Relaxed structures: amorphous SiO2/HfO2 with an oxide layer of 75% Mo and 25% Ra

Each slab has the added oxide between SiO2 below and HfO2 above. Learned potentials melted, quenched and relaxed it. DFT then relaxed only its middle, for up to 12 steps.

A slab (Hf24Mo6O116Ra2Si24), relaxed in r2SCAN:
172
Lattice="10.5 0 0 0 10.5 0 0 0 31" pbc="T T F"
O 7.008 1.477 5.449
O 7.602 4.289 5.482
O 7.91 9.407 5.535
O 3.692 1.853 5.65
O 8.846 6.849 5.708
O 3.615 4.779 5.75
O 2.352 7.379 5.825
O 5.194 10.15 5.854
O 0.074 8.82 6.058
Si 6.789 10.482 6.094
Si 7.038 2.917 6.219
O 2.514 9.981 6.152
Si 9.007 8.393 6.261
Si 3.836 0.393 6.404
Si 3.943 3.288 6.404
Si 7.943 5.652 6.355
Si 1.629 8.667 6.546
Si 2.973 6.073 6.573
O 6.534 6.389 6.667
O 5.534 3.272 6.76
O 1.665 5.462 7.324
O 8.116 2.613 7.385
O 2.869 3.189 7.634
O 4.109 6.675 7.579
O 8.678 5.124 7.719
O 6.96 10.434 7.715
O 0.127 3.354 7.938
O 8.649 8.45 7.859
O 3.984 0.674 8.009
Si 5.672 6.67 7.998
Si 1.584 4.051 8.102
Si 9.042 3.619 8.233
O 1.655 8.47 8.172
Si 7.398 9.168 8.635
O 6.181 8.06 8.694
O 5.913 5.393 8.966
Si 3.577 0.807 9.586
O 2.124 0.069 9.734
O 1.954 4.388 9.651
Si 1.568 9.034 9.673
O 8.829 3.406 9.796
O 3.49 2.319 10.194
O 0.029 8.936 10.194
O 7.602 9.318 10.206
O 4.703 0.055 10.483
Si 5.849 5.364 10.614
Si 3.022 3.79 10.719
O 2.478 8.153 10.713
O 4.345 4.758 10.968
O 6.341 6.847 11.122
Si 8.355 3.599 11.315
O 6.952 4.382 11.285
Si 7.145 8.254 11.404
Si 9.965 8.954 11.727
O 8.076 2.17 12.014
O 2.03 3.658 12.032
O 8.669 7.961 11.99
O 9.419 10.42 12.047
O 9.656 4.275 12.1
Si 4.905 10.242 12.08
Si 2.412 8.484 12.316
O 6.077 9.117 12.253
O 0.811 8.712 12.632
O 3.443 9.706 12.612
O 5.344 1.037 12.919
Si 9.033 1.181 12.923
O 10.437 2.011 13.076
Mo 0.565 3.768 13.246
O 2.876 7.279 13.286
O 1.088 5.504 13.708
O 8.157 0.859 14.227
Hf 6.408 1.927 14.342
O 1.86 2.857 14.507
O 7.503 3.57 14.474
Si 1.989 6.616 14.483
O 4.641 3.056 14.766
O 10.056 3.9 14.797
O 5.668 9.107 15.178
O 1.249 7.731 15.365
O 2.969 5.783 15.502
Mo 3.207 2.4 15.552
Si 8.649 3.815 15.593
O 3.328 0.579 15.828
O 0.384 10.491 15.826
O 5.915 1.048 16.07
O 5.639 6.647 16.093
Mo 4.9 9.978 16.393
O 8.382 5.174 16.451
Mo 4.082 6.729 16.693
O 3.487 8.508 16.673
Mo 0.926 9.129 16.716
O 8.636 2.774 16.839
O 2.947 3.115 17.074
O 5.951 3.714 17.201
O 9.96 8.46 17.301
Ra 8.27 0.168 17.458
Mo 7.35 4.389 17.878
O 5.649 9.625 17.938
O 4.147 6.104 18.282
O 1.481 9.89 18.255
O 6.844 5.928 18.499
Ra 0.7 2.72 18.903
O 7.52 3.454 19.45
O 9.741 0.498 19.753
O 9.722 4.686 19.828
O 2 4.798 19.792
O 7.022 0.791 19.87
O 4.467 0.902 20.017
O 1.689 7.733 19.962
O 4.414 8.026 20.023
O 6.891 7.993 20.011
O 4.865 4.303 20.132
O 9.673 7.765 20.057
Hf 5.601 6.329 20.159
Hf 0.405 9.377 20.186
Hf 5.803 2.49 20.4
Hf 5.772 9.652 20.385
Hf 0.584 6.092 20.455
O 2.127 2.539 21.17
O 7.223 5.882 21.349
Hf 8.504 0.842 21.448
Hf 8.557 4.234 21.443
Hf 3.145 4.367 21.392
O 1.982 9.818 21.365
Hf 8.281 7.772 21.502
Hf 3.063 7.885 21.506
Hf 3.179 0.946 21.584
O 7.208 2.577 21.773
O 7.259 9.647 21.798
O 9.718 2.552 21.891
O 1.963 6.094 21.945
O 4.466 6.205 21.881
O 9.797 9.572 21.942
O 4.531 2.576 22.016
O 9.705 6.046 22.023
O 4.492 9.618 22.003
O 8.593 0.836 23.626
O 3.344 0.853 23.627
O 3.344 4.347 23.62
O 8.594 4.337 23.621
O 8.593 7.84 23.624
O 3.343 7.855 23.623
O 0.623 0.847 23.822
O 5.873 0.844 23.819
O 0.623 4.344 23.822
O 5.873 4.344 23.816
O 0.621 7.849 23.823
O 5.873 7.847 23.818
Hf 4.758 2.595 24.105
Hf 10.009 2.594 24.108
Hf 4.761 6.096 24.102
Hf 10.011 6.093 24.107
Hf 4.756 9.597 24.109
Hf 10.007 9.596 24.111
Hf 2.094 0.849 25.213
Hf 7.342 0.839 25.211
Hf 2.098 4.347 25.208
Hf 7.346 4.339 25.206
Hf 2.095 7.85 25.21
Hf 7.344 7.84 25.209
O 0.948 2.599 25.638
O 3.391 2.602 25.582
O 6.197 2.592 25.633
O 8.638 2.588 25.579
O 0.953 6.098 25.633
O 3.394 6.099 25.574
O 6.2 6.093 25.63
O 8.643 6.084 25.579
O 0.946 9.601 25.639
O 3.389 9.601 25.584
O 6.196 9.592 25.637
O 8.638 9.585 25.585

A slab (Hf24Mo6O116Ra2Si24), relaxed in r2SCAN:
172
Lattice="10.5 0 0 0 10.5 0 0 0 31" pbc="T T F"
O 9.705 2.914 5.441
O 0.666 5.363 5.359
O 2.442 7.147 5.729
O 4.953 0.424 5.8
O 10.183 0.298 5.868
O 7.594 1.298 5.879
O 0.193 8.203 5.965
O 2.316 9.972 5.966
Si 9.18 1.547 6.218
Si 10.303 4.247 6.175
O 4.221 5.457 6.207
Si 0.956 6.766 6.182
O 5.508 2.968 6.335
O 4.506 8.368 6.427
Si 0.749 9.684 6.431
Si 6.073 1.426 6.482
O 6.653 5.391 6.472
Si 3.874 9.891 6.502
O 9.153 5.271 6.633
Si 3.725 6.947 6.665
Si 5.353 4.503 6.852
O 0.578 3.699 7.496
Si 7.882 5.614 7.478
O 9.308 1.839 7.816
O 0.909 6.389 7.782
O 6.154 0.969 8.047
O 7.91 7.113 8.128
O 0.769 9.697 8.064
O 3.804 10.355 8.066
O 3.369 6.848 8.261
O 5.13 4.514 8.473
Si 10.492 2.656 8.591
O 7.689 4.542 8.699
Si 4.909 0.551 9.016
O 1.204 1.643 8.969
Si 2.011 6.292 8.967
Si 0.989 0.085 9.389
Si 6.316 4.745 9.559
O 4.385 1.922 9.706
O 2.253 4.837 9.696
Si 7.74 7.181 9.742
O 9.877 3.353 9.908
O 6.414 6.276 10.118
O 1.527 7.25 10.19
O 10.149 0.067 10.314
O 2.207 10.065 10.335
O 5.291 10.082 10.255
O 9.062 6.473 10.37
O 7.649 8.631 10.44
O 6.147 3.694 10.748
Si 4.939 2.657 11.045
Si 2.415 4.403 11.281
Si 10.012 3.407 11.527
O 3.682 3.478 11.619
O 1.088 3.654 11.803
Si 1.61 7.044 11.798
Si 5.262 10.437 11.849
Si 10.022 0.426 11.9
O 5.587 1.526 12.016
Si 9.208 6.256 11.969
Si 2.284 9.911 11.956
O 9.559 1.968 12.129
O 2.59 5.796 12.108
Si 7.766 8.82 12.067
O 9.136 4.634 12.181
O 0.164 6.749 12.447
O 1.017 0.244 12.532
O 2.16 8.382 12.481
O 8.936 9.867 12.469
O 3.764 10.31 12.46
O 8.118 7.305 12.645
O 6.343 9.453 12.565
O 0.577 3.522 14.968
O 8.306 4.345 15.179
O 0.759 10.193 15.27
O 5.487 4.093 15.427
O 8.429 0.222 15.482
Mo 10.005 4.49 15.838
O 0.081 6.141 15.88
O 6.345 9.036 16.087
Mo 9.976 10.495 16.397
O 5.001 1.292 16.5
Mo 6.764 4.222 16.485
Ra 2.085 8.143 16.457
O 7.308 6.216 16.559
O 4.482 6.951 16.641
Hf 6.783 0.471 16.807
O 7.419 2.537 16.919
Mo 6.08 7.508 16.957
O 0.013 1.517 17.21
O 10.101 8.953 17.283
O 9.668 4.066 17.608
O 3.105 3.174 17.822
O 8.369 0.398 18.121
O 6.021 4.51 18.091
O 1.971 5.665 18.206
Hf 4.162 1.339 18.253
Hf 9.01 2.241 18.497
O 2.992 10.3 18.477
O 5.823 0.168 18.616
O 6.281 7.935 18.626
Ra 9.588 6.659 18.665
Mo 2.74 4.381 19.078
O 4.521 2.689 19.9
O 7.589 2.973 19.855
O 0.634 9.793 19.924
O 1.452 3.67 20.05
O 4.081 5.279 20.068
O 9.887 1.748 20.168
O 7.642 5.641 20.167
O 1.268 7.445 20.194
O 4.215 8.214 20.192
Hf 6.093 4.361 20.299
Hf 6.083 9.45 20.285
O 8.062 8.387 20.391
Hf 2.569 9.643 20.396
Hf 9.453 9.965 20.863
O 4.591 0.109 21.049
O 7.455 0.326 21.008
O 2.289 0.932 21.304
Hf 4.133 1.931 21.745
Hf 8.106 2.108 21.703
Hf 0.772 2.261 21.722
O 9.872 6.088 21.668
Hf 7.679 6.913 21.72
Hf 4.199 6.957 21.721
Mo 0.891 6.989 21.845
O 5.883 5.8 21.861
O 6.121 3.046 22.057
O 2.353 5.96 22.098
O 6.081 8.325 22.114
O 9.619 3.4 22.246
O 2.544 8.504 22.207
O 9.946 8.522 22.215
O 9.739 0.781 22.323
O 2.624 3.187 22.284
O 0.883 7.335 23.844
O 7.876 7.336 23.848
O 0.874 2.085 23.862
O 4.377 2.082 23.858
O 7.876 2.086 23.857
O 4.377 7.334 23.855
O 0.882 4.61 24.047
O 4.38 4.61 24.047
O 7.88 4.613 24.045
O 0.88 9.865 24.041
O 7.878 9.864 24.048
O 4.381 9.861 24.054
Hf 2.63 3.494 24.341
Hf 6.13 3.496 24.336
Hf 9.629 3.498 24.342
Hf 2.629 8.747 24.333
Hf 6.13 8.748 24.338
Hf 9.63 8.751 24.327
Hf 0.879 0.83 25.442
Hf 4.38 0.833 25.443
Hf 7.88 0.835 25.441
Hf 0.882 6.087 25.43
Hf 4.381 6.081 25.438
Hf 7.881 6.086 25.433
O 2.629 2.127 25.817
O 6.127 2.127 25.812
O 9.623 2.131 25.819
O 2.624 7.379 25.808
O 6.133 7.376 25.81
O 9.631 7.381 25.798
O 2.632 4.936 25.863
O 6.131 4.935 25.861
O 9.631 4.941 25.861
O 2.626 10.184 25.862
O 6.132 10.185 25.869
O 9.632 10.187 25.858

A slab (Hf24Mo6O116Ra2Si24), relaxed in r2SCAN:
172
Lattice="10.5 0 0 0 10.5 0 0 0 31" pbc="T T F"
O 6.724 8.22 5.235
O 9.567 7.525 5.256
O 1.742 6.793 5.712
O 4.538 7.1 5.756
Si 8.147 7.855 6.024
Si 0.199 6.823 6.235
Si 5.357 8.448 6.173
O 7.968 3.675 6.405
O 10.166 5.298 6.484
Si 3.17 6.574 6.484
O 4.016 9.436 6.516
O 6.979 1.038 6.697
O 5.403 3.307 6.685
O 3.407 5.007 6.736
O 8.493 9.266 6.806
O 7.877 6.436 6.869
Si 6.842 2.643 7.033
Si 8.683 5.002 7.09
O 6.141 8.973 7.53
Si 7.304 10.127 7.518
O 0.11 7.643 7.637
Si 4.506 4.257 7.652
O 3.148 7.397 7.889
Si 3.329 9.028 7.964
O 1.824 9.548 8.213
O 6.963 2.756 8.643
O 5.345 5.358 8.565
O 3.683 3.305 8.663
O 8.854 4.557 8.664
Si 0.592 8.653 8.8
O 7.638 0.006 9.045
O 9.391 1.949 9.29
O 4.172 9.455 9.28
O 10.077 9.801 9.284
Si 8.296 3.341 9.614
Si 9.025 0.449 9.728
O 2.308 5.335 9.892
O 0.985 7.692 10.04
Si 3.268 4.038 10.095
Si 5.896 5.135 10.086
O 7.076 4.158 10.478
O 6.393 6.61 10.54
Si 1.516 6.399 10.832
Si 4.445 9.519 10.841
O 4.577 4.581 10.884
O 2.588 2.978 11.132
O 9.244 3.553 11.101
O 5.764 10.456 11.175
O 8.514 0.289 11.313
O 0.384 5.555 11.558
O 2.987 9.71 11.629
O 4.721 8.159 11.737
Si 7.218 10.027 11.881
Si 9.511 4.858 11.966
Si 7.096 6.895 11.951
O 7.481 8.469 12.037
O 8.452 6.048 12.113
O 2.386 7.003 12.071
O 6.375 2.724 12.467
Si 3.244 8.287 12.46
Si 2.715 2.527 12.656
O 3.907 1.374 12.801
O 1.283 1.913 13.111
O 6.151 6.405 13.174
O 6.778 0.121 13.409
Mo 5.643 1.552 13.371
O 9.824 4.307 13.553
O 3.198 3.648 13.73
O 8.93 1.584 13.872
Mo 10.279 2.565 14.031
O 3.233 8.508 14.05
O 9.896 7.113 14.462
Si 6.206 6.027 14.723
O 5.233 2.413 14.94
Si 4.081 3.726 15.114
O 4.947 5.082 15.068
O 7.617 5.271 15.095
O 6.255 7.443 15.539
Mo 9.219 6.113 15.635
Si 3.463 8.849 15.603
O 0.153 2.573 15.691
O 4.873 9.631 15.896
O 9.855 9.705 15.967
O 2.254 9.777 16.212
O 3.293 3.347 16.419
O 3.689 7.519 16.526
O 10.452 5.255 16.567
O 8.699 7.151 17
Mo 5.795 8.229 17.204
Mo 0.528 9.538 17.15
O 1.108 7.685 17.31
Ra 4.39 1.198 17.533
O 6.034 3.999 17.489
O 5.9 6.725 18.003
O 6.992 9.296 18.045
O 0.602 0.546 18.08
Ra 1.103 3.357 18.257
O 4.464 8.89 18.445
O 3.605 5.466 18.459
Hf 2.834 7.448 18.454
Hf 9.992 6.683 18.584
Mo 5.145 4.582 18.826
O 10.057 8.87 18.787
O 9.404 4.746 19.103
O 1.314 6.443 19.481
O 2.279 9.325 19.474
O 4.744 3.057 19.657
O 8.852 0.824 19.855
O 5.506 0.486 19.981
O 6.129 5.393 20.114
Hf 7.343 9.936 20.084
O 1.772 1.356 20.234
O 8.903 6.808 20.294
Hf 0.509 10.127 20.252
Hf 4.104 9.461 20.519
O 3.639 7.411 20.554
O 1.924 4.29 20.887
O 5.968 8.502 20.949
Hf 8.725 4.699 20.96
O 8.79 9.297 21.238
O 7.353 3.081 21.317
Hf 1.99 6.175 21.419
O 10.05 3.233 21.475
O 0.799 8.344 21.472
Hf 5.412 1.894 21.593
Hf 5.521 6.637 21.638
Hf 8.858 1.643 21.688
Hf 1.812 2.52 21.785
Hf 9.528 7.673 21.952
O 3.962 0.103 22.107
O 7.09 0.545 22.075
O 0.177 0.615 22.116
O 3.755 2.732 22.088
O 0.03 5.773 22.142
O 3.844 5.669 22.232
O 7.347 5.846 22.218
O 1.981 1.65 23.809
O 5.493 1.651 23.806
O 8.986 1.657 23.806
O 1.99 6.9 23.801
O 5.485 6.902 23.804
O 8.985 6.905 23.801
O 1.987 4.37 23.997
O 5.486 4.373 23.994
O 8.986 4.378 24.001
O 1.984 9.623 23.999
O 5.485 9.624 24.003
O 8.985 9.628 23.997
Hf 0.235 0.242 24.29
Hf 3.735 0.237 24.289
Hf 7.235 0.243 24.291
Hf 0.237 5.489 24.284
Hf 3.736 5.489 24.285
Hf 7.235 5.491 24.284
Hf 1.985 2.903 25.392
Hf 5.487 2.905 25.388
Hf 8.986 2.904 25.393
Hf 1.984 8.15 25.387
Hf 5.484 8.152 25.39
Hf 8.984 8.155 25.386
O 0.233 1.609 25.767
O 3.738 1.608 25.759
O 7.24 1.61 25.767
O 3.736 4.05 25.814
O 0.237 4.052 25.816
O 7.233 4.053 25.813
O 0.238 6.859 25.756
O 3.736 6.856 25.759
O 7.234 6.859 25.758
O 0.233 9.3 25.814
O 3.732 9.299 25.818
O 7.236 9.301 25.816

A slab (Hf24Mo6O116Ra2Si24), relaxed in r2SCAN:
172
Lattice="10.5 0 0 0 10.5 0 0 0 31" pbc="T T F"
O 8.241 4.316 5.303
O 5.349 4.508 5.436
O 0.232 5.026 5.423
O 10.277 2.437 5.825
O 2.716 5.594 5.836
O 0.695 7.567 5.893
Si 9.689 3.949 6.009
Si 6.854 4.629 6.118
O 0.072 10.287 6.071
Si 1.188 6.043 6.24
O 8.18 1.117 6.265
O 2.595 9.152 6.252
Si 3.985 4.705 6.361
O 5.634 1.477 6.485
Si 9.772 1.103 6.623
O 3.477 3.138 6.6
O 6.851 6.189 6.628
Si 0.996 9.025 6.559
O 5.046 8.304 7.064
Si 7.044 1.832 7.18
Si 4.295 1.884 7.297
O 6.988 3.467 7.269
Si 3.743 9.258 7.401
O 3.729 0.395 7.614
O 9.613 4.097 7.636
O 4.532 5.652 7.612
Si 5.669 6.847 7.567
O 0.929 5.877 7.851
O 0.747 9.041 8.17
O 9.845 1.242 8.274
O 7.288 1.22 8.676
O 4.702 2.615 8.682
Si 10.188 5.199 8.674
O 3.22 8.6 8.794
O 8.946 6.193 8.959
O 6.398 7.083 8.992
Si 1.724 8.704 9.406
Si 8.695 1.366 9.486
Si 7.617 6.473 9.806
O 0.44 4.475 9.924
Si 4.41 2.935 10.249
O 1.233 7.357 10.167
O 8.505 2.78 10.29
O 3.23 4.1 10.276
O 7.129 5.055 10.325
O 1.71 9.898 10.493
O 8.873 0.269 10.68
Si 1.711 4.22 10.913
O 7.923 7.556 10.943
O 5.849 3.066 10.981
Si 7.354 3.649 11.05
O 3.786 1.786 11.216
O 1.454 2.79 11.682
Si 1.161 7.001 11.762
O 1.691 5.489 11.939
Si 1.607 9.717 12.103
O 10.147 7.13 12.301
Si 9.094 10.466 12.277
Si 2.648 1.879 12.352
Si 8.599 7.603 12.414
O 2.006 8.19 12.501
O 0.124 10.086 12.536
O 7.84 3.955 12.566
O 2.491 0.342 12.813
O 8.324 9.144 12.825
O 8.74 1.219 13.246
O 7.895 6.529 13.39
O 2.859 2.583 13.815
Si 7.87 4.966 13.835
O 3.795 5.298 13.808
O 6.462 4.799 14.653
O 9.05 4.508 14.827
O 0.255 2.402 14.884
Si 1.845 2.543 15.062
Mo 8.847 1.29 15.162
Mo 4.737 5.169 15.195
O 7.158 1.186 15.49
O 9.469 10.317 15.626
O 1.848 3.986 15.9
O 4.426 6.59 16.088
O 7.746 7.404 16.123
O 4.329 3.61 16.181
O 2.404 1.552 16.265
Hf 10.207 4.054 16.34
O 10.357 6.14 16.556
O 9.018 2.499 16.713
O 2.284 9.339 17.122
O 6.514 5.255 17.533
Mo 3.004 3.298 17.584
Mo 7.056 6.954 17.621
Mo 2 0.361 17.844
Ra 6.574 2.596 17.77
O 0.323 0.564 18.026
O 5.852 8.156 18.041
O 1.371 3.262 18.189
Mo 0.024 6.481 18.3
O 3.72 1.79 18.361
O 9.609 4.686 18.527
O 3.824 4.502 18.608
O 1.656 6.046 18.574
O 0.061 8.227 18.734
O 8.391 7.053 18.954
Ra 3.567 7.913 19.235
O 2.554 10.496 19.585
O 8.04 2.714 20.298
O 7.982 9.955 20.252
O 5.363 2.784 20.396
O 5.422 6.13 20.418
Hf 9.248 8.326 20.431
O 5.165 10.103 20.371
O 0.051 2.668 20.564
Hf 9.375 4.337 20.554
O 10.274 6.303 20.554
O 10.492 9.98 20.627
Hf 3.926 1.187 20.7
Hf 4.16 4.568 20.664
Hf 9.12 1.041 20.856
O 2.842 2.997 20.946
O 2.597 5.59 21.206
O 7.627 7.888 21.597
O 7.722 4.732 21.737
O 2.191 8.159 21.699
Hf 6.429 9.752 21.788
Hf 6.624 2.84 21.961
O 2.369 0.88 22.064
Hf 1.291 2.667 22.126
Hf 6.401 6.404 22.074
Hf 1.132 6.47 22.089
O 7.58 1.042 22.181
Hf 1.214 9.759 22.167
O 5.089 1.168 22.431
O 0.151 4.508 22.396
O 10.242 8.122 22.439
O 10.343 1.122 22.529
O 5.199 4.497 22.47
O 5.282 8.116 22.497
O 3.311 2.835 24.072
O 8.561 2.828 24.072
O 3.31 6.33 24.071
O 8.56 6.332 24.071
O 3.309 9.828 24.07
O 8.559 9.831 24.073
O 0.591 2.829 24.268
O 5.839 2.83 24.27
O 0.589 6.325 24.268
O 5.839 6.331 24.267
O 0.587 9.828 24.268
O 5.84 9.831 24.268
Hf 4.727 1.079 24.552
Hf 9.976 1.08 24.554
Hf 4.725 4.58 24.555
Hf 9.975 4.577 24.555
Hf 4.725 8.081 24.554
Hf 9.974 8.077 24.554
Hf 2.063 2.829 25.658
Hf 7.313 2.829 25.659
Hf 2.062 6.327 25.658
Hf 7.311 6.33 25.657
Hf 2.062 9.828 25.655
Hf 7.313 9.83 25.659
O 3.359 1.081 26.023
O 8.61 1.083 26.03
O 3.359 4.582 26.03
O 8.607 4.58 26.026
O 3.36 8.079 26.029
O 8.61 8.08 26.03
O 0.918 1.079 26.081
O 6.167 1.079 26.083
O 0.916 4.577 26.084
O 6.166 4.581 26.082
O 0.918 8.078 26.078
O 6.168 8.082 26.081

A slab (Hf24Mo6O116Ra2Si24), relaxed in r2SCAN:
172
Lattice="10.5 0 0 0 10.5 0 0 0 31" pbc="T T F"
O 6.974 1.133 5.371
O 1.548 0.157 5.595
O 4.211 0.313 5.551
O 9.504 0.503 5.561
O 8.792 3.213 5.561
Si 8.408 1.641 5.96
O 10.424 8.464 6.089
Si 5.689 0.572 6.221
O 9.564 5.928 6.209
Si 2.854 0.858 6.267
O 3.076 2.492 6.342
Si 0.152 10.073 6.254
Si 8.686 4.574 6.506
O 7.142 5.053 6.487
O 6.045 9.573 6.716
Si 9.586 7.378 6.986
O 4.683 4.481 7.104
O 8.088 7.968 7.085
O 5.433 1.809 7.258
Si 4.251 2.934 7.404
O 8.391 1.663 7.594
Si 5.97 5.375 7.551
O 5.741 6.997 7.63
Si 6.633 8.383 7.628
O 2.651 0.529 7.877
O 0.504 2.255 7.932
O 0.215 10.229 7.89
O 9.149 4.119 8
Si 9.465 2.589 8.396
Si 1.196 0.878 8.511
O 10.138 7.206 8.519
O 3.826 2.789 8.943
O 6.43 4.784 8.987
O 6.766 9.087 9.071
Si 0.464 7.219 9.898
O 1.861 8.062 9.932
O 9.626 2.526 10.02
O 1.179 0.894 10.118
Si 3.378 3.494 10.333
O 4.069 4.973 10.274
O 4.398 8.976 10.304
Si 5.67 5.323 10.367
O 0.603 5.639 10.35
O 5.953 6.902 10.442
Si 5.966 8.509 10.381
O 1.76 3.378 10.491
Si 0.579 2.292 10.733
Si 3.026 8.467 11.019
O 10.014 7.519 11.24
O 3.958 2.742 11.64
Si 10.125 5.907 11.644
O 6.807 9.038 11.647
O 6.22 4.633 11.702
O 8.727 5.141 11.678
O 3.389 7.267 12.087
O 2.528 9.47 12.208
O 0.285 2.127 12.317
O 7.825 2.778 12.523
Si 7.583 4.386 12.548
O 0.384 5.518 13.015
Si 4.175 2.497 13.217
Si 7.097 9.324 13.191
O 7.748 0.282 13.382
O 5.557 1.709 13.389
Si 7.169 1.774 13.62
O 2.918 1.518 13.695
Mo 2.872 8.215 13.725
Mo 1.087 1.483 13.867
O 8.138 8.264 13.919
O 5.691 9.15 13.961
O 7.468 4.886 14.076
O 1.15 7.732 14.093
O 4.054 3.763 14.198
O 0.654 10.422 14.344
Si 0.634 6.198 14.448
O 3.608 6.853 14.516
O 3.508 9.527 14.823
O 7.535 2.345 15.07
O 0.707 2.453 15.213
O 9.712 6.368 15.213
O 1.63 5.379 15.349
Si 5.193 9.418 15.52
Mo 8.448 7.642 15.649
Hf 3.495 4.864 15.75
Hf 7.057 4.065 15.91
O 5.462 5.536 15.888
O 5.484 0.356 16.129
O 6.652 8.349 16.072
O 9.311 8.793 16.477
O 4.486 8.374 16.649
O 7.621 6.316 16.814
O 1.762 8.122 16.781
O 5.603 2.891 16.878
Ra 2.562 0.594 17.065
O 2.817 3.603 17.124
Mo 5.674 6.994 17.166
O 8.399 3.777 17.398
O 3.686 6.269 17.538
Mo 6.013 1.448 17.947
O 7.717 0.882 17.987
O 0.137 0.59 18.196
Mo 2.178 7.293 18.21
O 5.886 5.344 18.353
O 4.928 0.256 18.601
Hf 9.38 2.117 18.553
O 1.223 5.844 18.731
O 5.947 7.682 18.802
Hf 7.825 5.114 18.928
Hf 2.291 3.867 18.995
O 8.981 6.578 19.183
O 0.966 8.365 19.206
O 0.412 3.235 19.33
O 2.97 2.087 19.523
O 6.146 2.398 19.523
O 3.412 7.821 19.573
O 8.419 3.528 19.976
Hf 0.078 10.107 20.017
Hf 4.89 6.231 20.138
O 3.521 4.888 20.188
O 9.417 1.19 20.347
Hf 10.447 6.947 20.492
O 6.547 5.215 20.808
O 9.4 8.699 20.797
O 1.782 10.284 20.98
Ra 6.848 9.964 21.118
O 10.235 5.153 21.288
Hf 3.107 1.426 21.356
Hf 10.045 3.222 21.421
Hf 6.579 3.295 21.383
Hf 3.064 8.661 21.499
O 4.249 10.267 21.454
O 4.705 7.392 21.806
O 1.303 2.298 21.939
O 4.88 2.348 21.937
O 1.408 7.516 21.881
O 8.202 2.397 22.086
O 3.046 3.568 23.616
O 6.558 3.566 23.619
O 10.054 3.568 23.619
O 3.05 8.815 23.611
O 6.558 8.815 23.613
O 10.053 8.816 23.612
O 3.049 1.039 23.811
O 6.554 1.038 23.808
O 10.051 1.039 23.813
O 3.052 6.288 23.811
O 6.551 6.286 23.807
O 10.05 6.287 23.811
Hf 1.3 2.155 24.102
Hf 4.801 2.152 24.095
Hf 8.303 2.156 24.1
Hf 1.3 7.402 24.093
Hf 4.802 7.402 24.096
Hf 8.301 7.404 24.094
Hf 3.05 4.816 25.203
Hf 6.551 4.818 25.202
Hf 10.05 4.817 25.204
Hf 3.05 10.063 25.198
Hf 6.553 10.067 25.198
Hf 10.051 10.064 25.199
O 1.3 0.71 25.628
O 4.802 0.711 25.62
O 8.301 0.713 25.627
O 1.303 3.52 25.578
O 4.798 3.521 25.566
O 8.306 3.522 25.577
O 1.3 5.963 25.625
O 4.803 5.964 25.628
O 8.297 5.965 25.625
O 1.303 8.767 25.568
O 4.802 8.77 25.566
O 8.304 8.77 25.569
